Relaxed structures: amorphous Si oxynitride with 37% N

A learned potential made each cell by melting and quenching, and DFT then relaxed it at 0 K.

A cell of the glass, with its volume free (N22O39Si36), relaxed in r2SCAN+rVV10:
97
Lattice="10.6245 0 0 0 10.6245 0 0 0 10.6245" pbc="T T T"
N 7.944 9.762 0.032
Si 4.399 3.812 0.141
N 8.229 1.899 0.217
O 9.017 4.349 0.214
Si 2.556 1.554 0.499
O 0.934 1.737 0.528
O 3.015 3.104 0.488
Si 5.78 6.393 0.486
O 5.487 2.647 0.623
O 4.579 5.327 0.786
Si 8.499 0.411 1.001
Si 6.937 2.454 1.247
N 7.196 7.253 1.223
O 1.606 9.296 1.16
O 3.355 0.616 1.608
Si 8.908 4.245 1.849
N 9.947 0.269 1.907
Si 0.223 1.814 1.978
O 7.256 0.962 2.13
N 10.163 7.999 2.133
N 7.249 3.812 2.234
Si 0.348 9.514 2.217
Si 2.782 9.812 2.166
O 9.833 2.996 2.321
Si 8.597 7.17 2.287
N 9.486 5.677 2.442
O 1.714 5.592 2.479
O 3.893 8.732 2.597
Si 0.348 6.477 2.769
O 1.506 2.061 2.951
N 4.381 4.282 3.209
N 1.628 10.116 3.422
Si 5.972 3.982 3.522
Si 2.972 5.072 3.575
O 5.672 7.22 3.643
Si 7.26 0.963 3.842
O 8.145 7.383 3.833
Si 4.235 7.865 3.949
Si 1.973 1.038 4.144
N 6.151 2.232 4.149
O 6.762 10.056 4.06
O 0.526 7.066 4.278
O 8.796 0.996 4.391
N 3.176 6.615 4.416
O 2.06 4.238 4.695
Si 6.879 6.846 4.67
O 3.489 1.309 4.763
N 6.688 5.097 4.761
O 0.796 1.339 5.22
Si 1.778 7.042 5.292
N 4.548 8.89 5.28
Si 5.002 1.742 5.387
Si 9.961 0.684 5.497
Si 6.083 9.551 5.465
O 10.358 9.746 5.726
N 6.958 8.107 6.047
N 2.176 8.517 6.029
O 5.782 0.43 6.11
Si 6.6 4.194 6.196
Si 1.464 4.343 6.187
O 10.623 3.675 6.282
N 5.164 3.18 6.368
O 8.023 3.437 6.428
N 1.186 5.99 6.537
Si 3.759 8.505 6.737
Si 0.963 9.409 6.734
O 9.448 1.344 6.86
Si 9.422 2.943 7.049
O 9.105 6.78 6.956
O 2.517 3.783 7.272
O 6.441 5.266 7.418
Si 8.029 7.986 7.374
Si 10.61 6.606 7.534
O 1.538 0.005 7.617
O 3.707 1.575 7.596
Si 3.976 3.186 7.629
O 4.175 7.195 7.664
O 8.777 9.497 7.729
O 0.444 8.232 7.784
N 3.966 9.53 8.115
Si 3.024 0.291 8.288
O 9.745 3.143 8.631
Si 6.21 4.551 8.84
O 7.25 3.328 8.988
N 4.623 3.927 9.047
O 0.136 6.369 9.144
N 7.802 7.808 9.077
Si 3.946 8.044 9.139
Si 8.906 9.127 9.336
Si 0.912 7.823 9.494
O 2.849 0.725 9.801
Si 8.645 3.183 9.792
N 2.475 7.767 9.804
O 10.384 8.916 9.984
O 6.613 5.486 10.053
N 5.276 7.87 10.302
Si 6.953 8.314 10.471

A cell of the glass, with its volume free (N24O40Si38), relaxed in r2SCAN+rVV10:
102
Lattice="10.8252 0 0 0 10.8252 0 0 0 10.8252" pbc="T T T"
N 6.883 6.135 0.142
O 1.602 5.63 0.434
O 2.684 2.734 0.535
O 5.425 3.731 0.481
O 4.841 10.758 0.61
Si 6.494 2.663 1.015
O 4.197 5.727 0.963
N 10.353 2.919 1.234
O 0.535 8.08 1.17
O 7.825 3.536 1.257
Si 7.864 6.6 1.449
O 7.128 10.077 1.435
N 8.757 8.085 1.501
Si 2.102 8.399 1.542
O 9.763 10.813 1.502
Si 2.734 5.57 1.586
N 9.414 5.75 1.604
Si 5.809 0.007 1.922
Si 9.222 4.083 1.879
Si 10.194 7.27 1.952
Si 8.594 9.698 1.955
Si 10.305 1.449 2.142
Si 2.336 2.668 2.107
N 6.108 1.667 2.349
N 2.701 7.072 2.421
O 2.269 4.275 2.484
N 1.159 1.445 2.56
O 6.832 6.391 2.678
N 2.395 9.632 2.711
O 3.618 2.173 2.898
N 5.03 10.541 3.425
Si 1.543 0.084 3.524
N 9.312 1.486 3.545
O 8.988 4.003 3.48
O 10.67 7.504 3.517
Si 4.887 1.506 3.594
O 8.58 9.701 3.592
Si 6.114 5.748 3.935
O 6.054 4.129 3.96
Si 3.183 6.918 4.047
Si 3.62 9.739 4.005
O 4.542 6.072 4.054
O 0.194 10.389 4.282
Si 9.455 10.819 4.345
Si 8.933 2.799 4.55
O 1.894 6.083 4.599
N 2.78 0.267 4.677
Si 0.41 6.741 4.799
N 3.568 8.312 5.046
O 10.155 5.606 5.121
O 6.931 6.321 5.225
N 4.794 2.105 5.274
O 7.546 2.787 5.428
Si 6.005 3.377 5.425
O 10.195 3.033 5.597
O 8.872 0.335 5.774
Si 3.413 1.112 5.981
O 0.748 7.487 6.25
Si 10.406 4.49 6.258
O 5.715 4.577 6.563
Si 6.369 6.185 6.739
Si 4.022 7.837 6.739
O 1.002 4.888 6.942
O 4.215 10.766 6.883
N 3.314 6.219 6.99
N 5.693 7.834 7.063
N 2.173 1.289 7.215
Si 1.581 6.404 7.174
Si 8.676 0.21 7.347
O 9.31 4.654 7.385
O 7.786 9.698 7.503
O 10.204 0.239 7.921
O 7.803 1.446 7.938
O 7.388 6.106 7.944
O 3.448 8.493 8.133
Si 3.215 0.186 8.176
Si 6.463 9.029 8.169
Si 0.886 0.684 8.3
Si 3.772 5.245 8.362
N 1.814 10.105 8.767
N 1.437 6.836 8.862
O 5.609 10.223 8.928
Si 9.234 4.82 8.978
N 2.627 4.201 9.096
N 5.085 5.62 9.189
Si 2.207 8.464 9.24
N 3.891 1.334 9.314
O 7.969 3.823 9.324
Si 7.881 2.193 9.377
O 7.079 8.244 9.434
Si 7.471 6.699 9.467
N 1.062 1.846 9.586
O 9.072 6.334 9.564
N 10.696 4.314 9.688
Si 1.312 5.274 9.72
Si 2.665 2.521 9.756
O 9.341 1.808 9.944
Si 5.299 0.6 10.011
Si 10.623 2.717 10.342
N 6.634 1.638 10.397
Si 5.393 5.282 10.799
O 2.684 8.491 10.81

A cell of the glass, with its volume free (N22O39Si36), relaxed in r2SCAN+rVV10:
97
Lattice="10.9299 0 0 0 10.9299 0 0 0 10.9299" pbc="T T T"
O 1.519 5.086 0.106
Si 8.135 6.073 0.284
Si 3.689 7.908 0.509
O 2.409 8.905 0.476
Si 10.167 8.169 0.665
N 8.713 7.495 0.811
Si 2.983 5.033 0.898
O 6.487 10.687 0.85
O 10.735 9.741 1.06
Si 1.936 2.488 1.22
O 4.931 8.585 1.22
O 0.247 2.584 1.254
O 7.504 5.097 1.458
O 2.996 6.56 1.552
Si 1.229 9.149 1.595
N 0.501 7.6 1.893
O 2.235 1.166 2.01
Si 5.646 9.871 2.006
N 2.688 3.787 2.071
O 4.374 10.878 2.195
Si 10.197 2.189 2.426
Si 7.539 4.139 2.681
N 8.74 2.841 2.759
Si 2.996 0.073 2.949
Si 1.437 6.67 2.862
O 1.93 9.787 2.885
O 5.986 3.743 3.023
O 5.215 6.852 3.242
N 6.379 9.462 3.403
O 10.852 1.396 3.628
N 0.931 5.197 3.65
Si 2.334 4.097 3.761
O 2.472 7.325 3.93
Si 6.012 8.071 4.127
N 8.147 4.716 4.182
Si 5.053 3.94 4.328
N 3.708 4.98 4.284
Si 3.956 6.712 4.284
O 3.228 0.346 4.519
Si 8.876 3.212 4.535
O 7.305 7.239 4.735
N 2.105 2.716 4.812
O 4.716 2.498 4.899
Si 0.542 1.998 5.119
O 7.991 2.074 5.22
N 10.417 3.423 5.197
Si 0.126 5.023 5.216
Si 7.358 5.747 5.241
Si 3.418 1.66 5.437
N 4.73 7.793 5.385
O 5.905 4.718 5.548
O 9.956 6.065 5.834
N 0.642 0.848 6.245
O 1.396 5.155 6.235
O 6.335 0.39 6.436
Si 7.576 1.429 6.647
N 7.586 5.539 6.88
O 3.895 1.222 6.966
Si 4.566 8.035 7.052
Si 6.334 4.429 7.241
Si 9.147 5.952 7.295
Si 10.608 0.152 7.361
N 8.893 0.699 7.435
Si 1.883 6.098 7.427
Si 5.131 0.229 7.529
N 3.38 6.808 7.526
O 4.503 9.644 7.508
N 6.821 2.814 7.551
O 10.704 9.438 7.55
O 0.716 7.017 7.943
O 5.879 7.517 7.881
O 9.645 4.621 8.032
O 9.17 7.346 8.095
N 5.181 4.847 8.405
Si 10.566 8.122 8.462
O 2.309 4.911 8.655
O 10.792 0.612 8.985
Si 3.86 5.858 8.984
N 6.06 0.678 9.094
Si 9.207 0.885 9.14
Si 6.849 2.266 9.201
O 0.158 3.379 9.482
Si 9.535 3.844 9.459
Si 5.951 7.523 9.518
N 8.585 2.407 9.604
Si 1.565 3.959 9.87
N 4.249 7.341 9.939
O 6.578 8.94 9.86
O 10.762 8.17 10.045
Si 5.693 4.726 10.083
O 8.44 10.733 10.073
N 6.734 6.122 10.185
Si 6.837 10.469 10.229
O 6.273 3.251 10.358
O 9.195 4.974 10.544
O 2.313 2.664 10.568
N 4.102 4.885 10.619

A cell of the glass, with its volume free (N24O40Si38), relaxed in r2SCAN+rVV10:
102
Lattice="11.0107 0 0 0 11.0107 0 0 0 11.0107" pbc="T T T"
N 10.382 5.617 0.035
O 9.25 10.872 0.152
O 7.787 5.383 0.367
N 1.286 3.334 0.794
O 5.488 6.222 0.93
Si 1.069 1.584 1.181
Si 5.093 7.765 1.22
Si 9.422 2.802 1.314
Si 9.176 5.714 1.311
N 5.347 2.148 1.527
O 8.065 1.689 1.579
O 6.326 8.762 1.623
Si 9.207 0.398 1.674
O 1.906 5.827 1.741
N 10.452 1.548 1.898
Si 1.934 4.22 2.129
N 2.391 1.35 2.268
N 9.499 4.209 2.277
Si 3.987 2.237 2.427
N 9.188 6.979 2.383
O 3.974 7.596 2.381
Si 6.551 1.65 2.49
N 3.544 3.934 2.625
O 1.565 8.206 2.732
N 8.789 10.132 2.72
Si 2.549 6.917 2.769
Si 7.074 9.612 2.805
O 6.432 0.069 2.896
O 0.328 10.661 3.327
N 1.048 3.741 3.546
O 7.056 2.515 3.789
Si 10.403 4.14 3.827
Si 1.209 9.359 3.755
Si 2.583 0.834 3.902
O 4.124 1.414 3.925
Si 9.794 7.085 3.896
Si 9.887 10.224 4.042
Si 3.821 4.779 4.102
O 6.823 8.704 4.101
N 2.635 6.093 4.299
O 10.707 8.652 4.309
O 5.306 5.25 4.441
N 10.764 5.806 4.466
N 2.552 10.166 4.469
N 9.681 2.958 4.898
Si 1.829 3.287 5.016
Si 7.939 2.987 5.066
O 8.78 7.395 5.134
N 1.729 1.633 5.165
O 3.42 3.68 5.223
Si 1.225 5.796 5.395
N 9.402 10.973 5.418
O 7.501 4.502 5.492
Si 7.354 8.015 5.457
Si 6.155 5.315 5.822
O 5.069 9.866 5.845
Si 3.465 9.978 5.908
O 6.376 6.896 6.074
N 1.182 4.285 6.244
Si 9.771 1.78 6.319
N 7.942 1.915 6.358
O 2.981 8.604 6.508
O 1.452 6.705 6.74
N 7.525 9.209 6.667
Si 1.644 1.244 6.827
Si 8.998 10.082 6.805
O 0.108 0.817 6.937
N 3.152 0.31 7.052
O 5.447 4.725 7.151
O 10.271 9.144 7.163
Si 6.042 9.833 7.165
Si 2.463 7.61 7.634
N 5.974 0.46 7.724
Si 4.466 1.137 7.725
Si 7.489 1.288 7.828
O 9.906 2.658 7.801
O 1.893 2.42 7.911
Si 1.628 4.04 7.909
O 8.617 0.089 8.05
O 4.578 2.56 8.351
O 3.103 4.621 8.37
O 5.363 9.071 8.402
Si 4.665 4.203 8.466
O 3.728 7.119 8.525
Si 10.852 8.457 8.484
O 10.092 7.057 8.592
O 1.444 8.363 8.619
O 8.835 4.793 8.843
O 7.622 2.34 9.061
Si 9.042 3.174 9.077
N 0.543 4.606 9.104
Si 10.148 5.654 9.332
Si 4.963 7.834 9.338
O 6.278 6.898 9.568
O 10.499 9.39 9.728
O 5.491 4.526 9.835
Si 10.721 10.728 10.511
N 9.789 3.003 10.648
Si 0.203 4.1 10.735
Si 6.346 5.667 10.679
O 4.476 8.328 10.813
N 1.041 0.528 10.866
